Relaxed structures from a DFT study of CH3N(CH)CH2CN(CH3)CH3 adsorbed on Co(0001)

They can include metastable forms and reference structures, such as a clean host or a free molecule. Learned potentials proposed many of the starting structures, and made any amorphous part.

A slab (C6Co64H12N2, net moment 101.9 μB), relaxed in rev-vdW-DF2 with the first 32 atoms held:
84
Lattice="9.913 0 0 -4.9565 8.5849 0 0 0 22.5" pbc="T T F"
Co 0 1.431 6
Co 2.478 1.431 6
Co 4.957 1.431 6
Co 7.435 1.431 6
Co -1.239 3.577 6
Co 1.239 3.577 6
Co 3.717 3.577 6
Co 6.196 3.577 6
Co -2.478 5.723 6
Co 0 5.723 6
Co 2.478 5.723 6
Co 4.957 5.723 6
Co -3.717 7.87 6
Co -1.239 7.87 6
Co 1.239 7.87 6
Co 3.717 7.87 6
Co 1.239 0.715 8.001
Co 3.717 0.715 8.001
Co 6.196 0.715 8.001
Co 8.674 0.715 8.001
Co 0 2.862 8.001
Co 2.478 2.862 8.001
Co 4.957 2.862 8.001
Co 7.435 2.862 8.001
Co -1.239 5.008 8.001
Co 1.239 5.008 8.001
Co 3.717 5.008 8.001
Co 6.196 5.008 8.001
Co -2.478 7.154 8.001
Co 0 7.154 8.001
Co 2.478 7.154 8.001
Co 4.957 7.154 8.001
Co 0.005 1.427 10.028
Co 2.487 1.442 10.038
Co 4.961 1.432 10.017
Co 7.437 1.426 10.027
Co -1.23 3.582 10.016
Co 1.256 3.578 10.041
Co 6.195 3.59 10.045
Co -2.489 5.72 10.043
Co 0.001 5.732 10.004
Co 2.489 5.716 10.046
Co -3.712 7.866 10.028
Co -1.238 7.87 10.035
Co 1.24 7.867 10.036
Co 3.721 7.864 10.028
Co 3.71 3.58 10.09
Co 4.959 5.703 10.06
Co 7.463 2.838 11.942
Co -0.021 2.852 11.95
Co -1.198 5.012 11.944
Co 1.234 0.701 11.963
Co 3.74 0.721 11.963
Co 6.194 0.727 11.971
Co 8.676 0.709 11.971
Co 4.992 2.885 12.015
Co 1.23 5.012 12.006
Co -2.462 7.172 11.964
Co 0.01 7.157 11.971
Co 2.489 7.17 11.97
Co 4.949 7.168 11.957
Co 2.433 2.814 12.066
Co 6.246 5.02 12.064
Co 3.72 5.008 12.2
C 2.321 4.782 13.525
C 4.738 4.036 13.554
N 2.501 3.4 14.042
N 5.926 4.734 14.08
H 7.025 2.933 14.296
H 2.2 5.501 14.365
H 4.888 6.559 14.364
H 0.485 3.063 14.527
C 3.857 3.365 14.611
H 4.147 2.325 14.845
C 6.846 3.869 14.849
C 5.643 5.947 14.88
C 1.475 2.958 14.994
H -2.111 4.395 14.989
H -3.342 6.527 14.982
H 1.638 1.9 15.247
H 3.859 3.949 15.561
H 6.415 3.626 15.839
H 1.514 3.573 15.915
H 5.269 5.677 15.886

A slab (C6Co64H12N2, net moment 101.5 μB), relaxed in rev-vdW-DF2 with the first 32 atoms held:
84
Lattice="9.913 0 0 -4.9565 8.5849 0 0 0 22.5" pbc="T T F"
Co 0 1.431 6
Co 2.478 1.431 6
Co 4.957 1.431 6
Co 7.435 1.431 6
Co -1.239 3.577 6
Co 1.239 3.577 6
Co 3.717 3.577 6
Co 6.196 3.577 6
Co -2.478 5.723 6
Co 0 5.723 6
Co 2.478 5.723 6
Co 4.957 5.723 6
Co -3.717 7.87 6
Co -1.239 7.87 6
Co 1.239 7.87 6
Co 3.717 7.87 6
Co 1.239 0.715 8.001
Co 3.717 0.715 8.001
Co 6.196 0.715 8.001
Co 8.674 0.715 8.001
Co 0 2.862 8.001
Co 2.478 2.862 8.001
Co 4.957 2.862 8.001
Co 7.435 2.862 8.001
Co -1.239 5.008 8.001
Co 1.239 5.008 8.001
Co 3.717 5.008 8.001
Co 6.196 5.008 8.001
Co -2.478 7.154 8.001
Co 0 7.154 8.001
Co 2.478 7.154 8.001
Co 4.957 7.154 8.001
Co 0 1.425 10.034
Co 2.477 1.422 10.02
Co 4.962 1.427 10.019
Co 7.444 1.427 10.028
Co -1.227 3.58 10.026
Co 1.245 3.578 10.019
Co 3.72 3.589 10.034
Co 6.207 3.574 10.018
Co -2.469 5.723 10.024
Co 4.953 5.714 10.037
Co -3.715 7.866 10.027
Co -1.225 7.859 10.043
Co 0.025 5.743 10.062
Co 2.495 5.732 10.071
Co 1.248 7.855 10.055
Co 3.7 7.855 10.054
Co 3.685 0.734 11.943
Co 2.471 2.83 11.938
Co 4.972 2.864 11.936
Co 1.234 0.708 11.974
Co 8.701 0.714 11.969
Co 6.175 0.789 11.985
Co 0.005 2.869 11.966
Co 7.459 2.876 11.958
Co -1.227 5.002 11.96
Co 1.261 4.955 12.02
Co 6.223 5 11.952
Co -2.494 7.146 11.963
Co 4.971 7.161 11.954
Co 3.765 4.974 12.057
Co -0.058 7.159 12.086
Co 2.5 7.135 12.229
C 1.281 8.044 13.333
C 2.193 5.732 13.547
H 6.322 0.542 13.759
N 3.405 5.078 14.073
N 0.426 7.231 14.131
H 2.432 3.206 14.292
H 4.411 6.918 14.365
H 4.008 0.152 14.626
C 1.158 6.066 14.627
C 3.153 3.838 14.835
H 0.457 5.24 14.839
C 4.293 5.95 14.874
H 4.099 3.288 14.95
H 5.275 5.465 14.967
C -0.482 7.858 15.094
H -1.273 7.144 15.36
H 1.659 6.351 15.58
H 2.744 4.071 15.838
H 3.872 6.118 15.885
H 0.069 8.161 16.004

A slab (C6Co64H12N2, net moment 101.7 μB), relaxed in rev-vdW-DF2 with the first 32 atoms held:
84
Lattice="9.913 0 0 -4.9565 8.5849 0 0 0 22.5" pbc="T T F"
Co 0 1.431 6
Co 2.478 1.431 6
Co 4.957 1.431 6
Co 7.435 1.431 6
Co -1.239 3.577 6
Co 1.239 3.577 6
Co 3.717 3.577 6
Co 6.196 3.577 6
Co -2.478 5.723 6
Co 0 5.723 6
Co 2.478 5.723 6
Co 4.957 5.723 6
Co -3.717 7.87 6
Co -1.239 7.87 6
Co 1.239 7.87 6
Co 3.717 7.87 6
Co 1.239 0.715 8.001
Co 3.717 0.715 8.001
Co 6.196 0.715 8.001
Co 8.674 0.715 8.001
Co 0 2.862 8.001
Co 2.478 2.862 8.001
Co 4.957 2.862 8.001
Co 7.435 2.862 8.001
Co -1.239 5.008 8.001
Co 1.239 5.008 8.001
Co 3.717 5.008 8.001
Co 6.196 5.008 8.001
Co -2.478 7.154 8.001
Co 0 7.154 8.001
Co 2.478 7.154 8.001
Co 4.957 7.154 8.001
Co 0.007 1.427 10.013
Co 2.492 1.414 10.039
Co 4.953 1.413 10.037
Co 7.441 1.426 10.032
Co -1.236 3.578 10.031
Co 1.237 3.572 10.023
Co 3.725 3.573 10.008
Co 6.206 3.568 10.012
Co -2.47 5.734 10.046
Co 0.003 5.723 10.026
Co 2.479 5.721 10.025
Co 4.962 5.728 10.04
Co 1.244 7.867 10.028
Co 3.734 7.86 10.044
Co -3.712 7.857 10.097
Co -1.253 7.872 10.062
Co 2.47 2.895 11.934
Co 4.966 2.867 11.931
Co 3.682 4.989 11.943
Co 6.226 0.71 11.961
Co 8.692 0.723 11.958
Co 1.281 0.753 12.012
Co 7.456 2.848 11.964
Co 0.006 2.853 11.967
Co -1.208 5.01 11.97
Co 1.235 5.007 11.967
Co 6.189 4.954 11.985
Co 0.006 7.136 11.959
Co 2.461 7.148 11.966
Co 3.76 0.749 12.057
Co 4.896 7.139 12.099
Co -2.482 7.185 12.254
C 6.231 6.27 13.373
C 2.17 0.009 13.571
H 6.31 5.194 13.795
N 3.386 0.67 14.082
N 5.374 7.084 14.167
H 2.418 2.548 14.271
H -0.562 7.42 14.392
H 3.998 5.581 14.66
C -3.811 8.254 14.656
C 3.135 1.92 14.826
H 0.439 0.492 14.867
H 4.082 2.468 14.939
C -0.681 8.393 14.89
H 5.259 0.295 14.972
C 4.468 6.457 15.129
H 3.679 7.171 15.399
H -3.306 7.976 15.609
H 2.72 1.701 15.83
H -1.096 8.237 15.904
H 5.018 6.15 16.039

A slab (C6Co64H12N2, net moment 101.8 μB), relaxed in rev-vdW-DF2 with the first 32 atoms held:
84
Lattice="9.913 0 0 -4.9565 8.5849 0 0 0 22.5" pbc="T T F"
Co 0 1.431 6
Co 2.478 1.431 6
Co 4.957 1.431 6
Co 7.435 1.431 6
Co -1.239 3.577 6
Co 1.239 3.577 6
Co 3.717 3.577 6
Co 6.196 3.577 6
Co -2.478 5.723 6
Co 0 5.723 6
Co 2.478 5.723 6
Co 4.957 5.723 6
Co -3.717 7.87 6
Co -1.239 7.87 6
Co 1.239 7.87 6
Co 3.717 7.87 6
Co 1.239 0.715 8.001
Co 3.717 0.715 8.001
Co 6.196 0.715 8.001
Co 8.674 0.715 8.001
Co 0 2.862 8.001
Co 2.478 2.862 8.001
Co 4.957 2.862 8.001
Co 7.435 2.862 8.001
Co -1.239 5.008 8.001
Co 1.239 5.008 8.001
Co 3.717 5.008 8.001
Co 6.196 5.008 8.001
Co -2.478 7.154 8.001
Co 0 7.154 8.001
Co 2.478 7.154 8.001
Co 4.957 7.154 8.001
Co 0.012 1.431 10.022
Co 4.946 1.423 10.05
Co 7.436 1.437 10.03
Co -1.233 3.573 10.04
Co 1.242 3.573 10.03
Co 3.726 3.587 10.04
Co 6.197 3.575 10.036
Co -2.475 5.715 10.021
Co 0.005 5.718 10.027
Co 2.497 5.712 10.043
Co 4.954 5.719 10.037
Co -3.725 7.866 10.05
Co -1.239 7.886 10.045
Co 1.241 7.871 10.022
Co 3.719 7.872 10.021
Co 2.487 1.416 10.069
Co 8.678 0.739 11.946
Co 0.015 7.129 11.947
Co 2.444 7.161 11.938
Co 6.217 0.715 11.964
Co 0.019 2.842 11.975
Co 4.963 2.841 11.961
Co 2.478 2.887 11.957
Co 7.448 2.862 11.977
Co -1.222 5.009 11.967
Co 1.253 5.003 11.974
Co 6.253 5.013 12
Co -2.45 7.176 11.991
Co 4.907 7.19 12.009
Co 1.252 0.686 12.054
Co 3.738 0.72 12.096
Co 3.709 4.991 12.095
C 4.987 5.718 13.339
C -2.91 8.251 13.528
H 5.859 5.073 13.765
N 4.909 6.969 14.033
N 3.225 0.374 14.097
H -0.626 7.166 14.336
H 2.158 2.183 14.365
H 2.853 6.734 14.399
C -3.761 7.553 14.595
C 2.904 1.576 14.899
C 3.722 7.217 14.868
C -0.804 8.109 14.877
H 3.546 8.3 14.942
H 5.108 0.056 14.995
H 3.82 2.169 15.035
H -3.192 6.747 15.102
H -4.067 8.278 15.371
H 2.505 1.294 15.892
H 3.873 6.787 15.875
H -1.218 7.884 15.879

A slab (C6Co64H12N2, net moment 101.4 μB), relaxed in rev-vdW-DF2 with the first 32 atoms held:
84
Lattice="9.913 0 0 -4.9565 8.5849 0 0 0 22.5" pbc="T T F"
Co 0 1.431 6
Co 2.478 1.431 6
Co 4.957 1.431 6
Co 7.435 1.431 6
Co -1.239 3.577 6
Co 1.239 3.577 6
Co 3.717 3.577 6
Co 6.196 3.577 6
Co -2.478 5.723 6
Co 0 5.723 6
Co 2.478 5.723 6
Co 4.957 5.723 6
Co -3.717 7.87 6
Co -1.239 7.87 6
Co 1.239 7.87 6
Co 3.717 7.87 6
Co 1.239 0.715 8.001
Co 3.717 0.715 8.001
Co 6.196 0.715 8.001
Co 8.674 0.715 8.001
Co 0 2.862 8.001
Co 2.478 2.862 8.001
Co 4.957 2.862 8.001
Co 7.435 2.862 8.001
Co -1.239 5.008 8.001
Co 1.239 5.008 8.001
Co 3.717 5.008 8.001
Co 6.196 5.008 8.001
Co -2.478 7.154 8.001
Co 0 7.154 8.001
Co 2.478 7.154 8.001
Co 4.957 7.154 8.001
Co 0 1.429 10.027
Co 2.485 1.426 10.028
Co 4.959 1.433 10.043
Co 7.432 1.43 10.034
Co -1.24 3.576 10.029
Co 1.245 3.574 10.034
Co 3.732 3.569 10.042
Co 6.197 3.573 10.021
Co -2.481 5.719 10.042
Co 0.009 5.728 10.029
Co 2.478 5.721 10.029
Co 4.964 5.735 10.046
Co -1.24 7.864 10.023
Co 1.243 7.868 10.036
Co 3.732 7.862 10.045
Co -3.715 7.852 10.057
Co 1.248 0.733 11.947
Co -1.188 4.998 11.947
Co 3.68 5.008 11.947
Co 3.707 0.691 11.963
Co 6.2 0.689 11.969
Co 8.659 0.739 11.964
Co 0.002 2.857 11.974
Co 2.477 2.856 11.971
Co 4.945 2.857 12.03
Co 7.467 2.862 12.015
Co 1.239 4.999 11.975
Co -0.008 7.156 11.977
Co 2.463 7.155 11.969
Co 6.175 5.021 12.078
Co -2.47 7.108 12.054
Co 4.934 7.178 12.064
C 6.21 3.647 13.408
C -3.306 6.216 13.548
H 5.479 2.745 13.663
N 5.428 6.969 14.059
H 1.582 0.182 14.257
H -1.518 5.236 14.318
H 4.194 5.263 14.357
N 6.648 4.078 14.648
C -2.59 5.37 14.607
C -4.123 8.187 14.819
C 4.463 6.195 14.874
H -0.068 0.214 14.967
H 3.557 6.802 15.009
H 6.333 2.27 15.649
H 8.048 2.77 15.555
H -2.6 5.82 15.618
C 7.011 3.135 15.691
H -3.696 7.919 15.805
H 4.889 5.95 15.866
H 6.926 3.613 16.677
